Relaxed structures: TiPtGe

Films of TiPtGe with (001) faces were cut to different thicknesses. Each has the bulk's composition, and bare surfaces. The in-plane lattice was held at the bulk's, and all atoms relaxed.

The (001) surface of TiPtGe (Pnma), 3.7 Å film, relaxed in r2SCAN:
6
Lattice="6.4059 0 0 0 3.8801 0 0 0 15.7466" pbc="T T F"
Ge 5.144 0.97 6.642
Ti 2.805 2.91 6.943
Pt 1.114 0.97 7.457
Pt 5.292 2.91 8.29
Ti 3.601 0.97 8.804
Ge 1.262 2.91 9.104

The (001) surface of TiPtGe (Pnma), 3.7 Å film, relaxed in PBEsol:
6
Lattice="6.34 0 0 0 3.8685 0 0 0 15.7466" pbc="T T F"
Ge 5.069 0.967 6.626
Ti 2.778 2.901 6.954
Pt 1.089 0.967 7.486
Pt 5.25 2.901 8.26
Ti 3.562 0.967 8.793
Ge 1.271 2.901 9.12

The (001) surface of TiPtGe (Pnma), 7.5 Å film, relaxed in r2SCAN:
12
Lattice="6.4059 0 0 0 3.8801 0 0 0 19.4916" pbc="T T F"
Ge 5.064 0.97 6.638
Ti 2.945 2.91 6.769
Pt 1.157 0.97 7.273
Pt 5.298 2.91 8.284
Ge 1.39 2.91 8.873
Ti 3.364 0.97 9.101
Ti 0.161 0.97 10.39
Ge 4.593 2.91 10.619
Pt 2.095 2.91 11.208
Pt 4.36 0.97 12.219
Ti 6.148 2.91 12.722
Ge 1.861 0.97 12.854

The (001) surface of TiPtGe (Pnma), 7.5 Å film, relaxed in PBEsol:
12
Lattice="6.34 0 0 0 3.8685 0 0 0 19.4916" pbc="T T F"
Ge 4.969 0.967 6.648
Ti 2.916 2.901 6.807
Pt 1.104 0.967 7.345
Pt 5.283 2.901 8.259
Ge 1.413 2.901 8.907
Ti 3.336 0.967 9.128
Ti 0.166 0.967 10.364
Ge 4.583 2.901 10.584
Pt 2.113 2.901 11.233
Pt 4.274 0.967 12.146
Ti 6.086 2.901 12.685
Ge 1.799 0.967 12.844

The (001) surface of TiPtGe (Pnma), 11.2 Å film, relaxed in r2SCAN:
18
Lattice="6.4059 0 0 0 3.8801 0 0 0 23.2367" pbc="T T F"
Ge 5.108 0.97 6.633
Ti 3.021 2.91 6.759
Pt 1.181 0.97 7.318
Pt 5.341 2.91 8.284
Ge 1.478 2.91 8.833
Ti 3.48 0.97 9.189
Ti 0.159 0.97 10.313
Ge 4.819 2.91 10.68
Pt 2.281 2.91 11.126
Pt 4.125 0.97 12.11
Ge 1.587 0.97 12.557
Ti 6.247 2.91 12.924
Ti 2.926 2.91 14.047
Ge 4.928 0.97 14.404
Pt 1.065 0.97 14.953
Pt 5.225 2.91 15.918
Ti 3.385 0.97 16.477
Ge 1.297 2.91 16.604

The (001) surface of TiPtGe (Pnma), 11.2 Å film, relaxed in PBEsol:
18
Lattice="6.34 0 0 0 3.8685 0 0 0 23.2367" pbc="T T F"
Ge 5.012 0.967 6.653
Ti 2.974 2.901 6.787
Pt 1.14 0.967 7.354
Pt 5.298 2.901 8.28
Ge 1.468 2.901 8.86
Ti 3.423 0.967 9.203
Ti 0.168 0.967 10.308
Ge 4.777 2.901 10.667
Pt 2.25 2.901 11.156
Pt 4.09 0.967 12.08
Ge 1.563 0.967 12.57
Ti 6.172 2.901 12.929
Ti 2.917 2.901 14.033
Ge 4.872 0.967 14.376
Pt 1.042 0.967 14.957
Pt 5.2 2.901 15.882
Ti 3.366 0.967 16.449
Ge 1.328 2.901 16.583

The (001) surface of TiPtGe (Pnma), 15.0 Å film, relaxed in r2SCAN:
24
Lattice="6.4059 0 0 0 3.8801 0 0 0 26.9817" pbc="T T F"
Ge 5.094 0.97 6.625
Ti 2.984 2.91 6.742
Pt 1.165 0.97 7.295
Pt 5.305 2.91 8.281
Ge 1.45 2.91 8.818
Ti 3.45 0.97 9.195
Ti 0.131 0.97 10.286
Ge 4.797 2.91 10.678
Pt 2.241 2.91 11.115
Pt 4.101 0.97 12.093
Ge 1.545 0.97 12.526
Ti 6.172 2.91 12.971
Ti 2.969 2.91 14.01
Ge 4.748 0.97 14.456
Pt 0.898 0.97 14.889
Pt 5.444 2.91 15.866
Ge 1.594 2.91 16.304
Ti 3.334 0.97 16.696
Ti 0.247 0.97 17.787
Ge 4.653 2.91 18.164
Pt 2.103 2.91 18.7
Pt 4.368 0.97 19.686
Ti 6.187 2.91 20.24
Ge 1.891 0.97 20.357

The (001) surface of TiPtGe (Pnma), 15.0 Å film, relaxed in PBEsol:
24
Lattice="6.34 0 0 0 3.8685 0 0 0 26.9817" pbc="T T F"
Ge 5.004 0.967 6.655
Ti 2.948 2.901 6.777
Pt 1.134 0.967 7.337
Pt 5.273 2.901 8.289
Ge 1.451 2.901 8.851
Ti 3.402 0.967 9.216
Ti 0.145 0.967 10.282
Ge 4.762 2.901 10.676
Pt 2.223 2.901 11.15
Pt 4.073 0.967 12.083
Ge 1.523 0.967 12.535
Ti 6.104 2.901 12.981
Ti 2.934 2.901 14.001
Ge 4.693 0.967 14.447
Pt 0.903 0.967 14.899
Pt 5.393 2.901 15.832
Ge 1.592 2.901 16.306
Ti 3.315 0.967 16.7
Ti 0.232 0.967 17.766
Ge 4.621 2.901 18.131
Pt 2.103 2.901 18.693
Pt 4.304 0.967 19.645
Ti 6.118 2.901 20.205
Ge 1.834 0.967 20.326
